Relaxed crystal structures

Ag2NiFeO4 (C2/m), relaxed in r2SCAN+U:
{"group": "C2/m", "cell": {"a": 12.445, "b": 3.025, "c": 5.133, "beta": 97.26}, "sites": [["Fe", "2a", 0, 0, 0], ["Ni", "2d", 0, 0.5, 0.5], ["Ag", "4i", 0.2501, 0, 0.7475], ["O", "4i", 0.0829, 0, 0.69], ["O", "4i", 0.4186, 0, 0.7992]]}

YFe2O4 (C2/m), relaxed in r2SCAN+U:
{"group": "C2/m", "cell": {"a": 16.872, "b": 3.47, "c": 6.071, "beta": 95.91}, "sites": [["Y", "4i", 0.2478, 0, 0.2466], ["Fe", "4i", 0.0702, 0, 0.8606], ["Fe", "4i", 0.4302, 0, 0.6408], ["O", "4i", 0.0623, 0, 0.1961], ["O", "4i", 0.1896, 0, 0.8956], ["O", "4i", 0.3149, 0, 0.5964], ["O", "4i", 0.4464, 0, 0.3293]]}
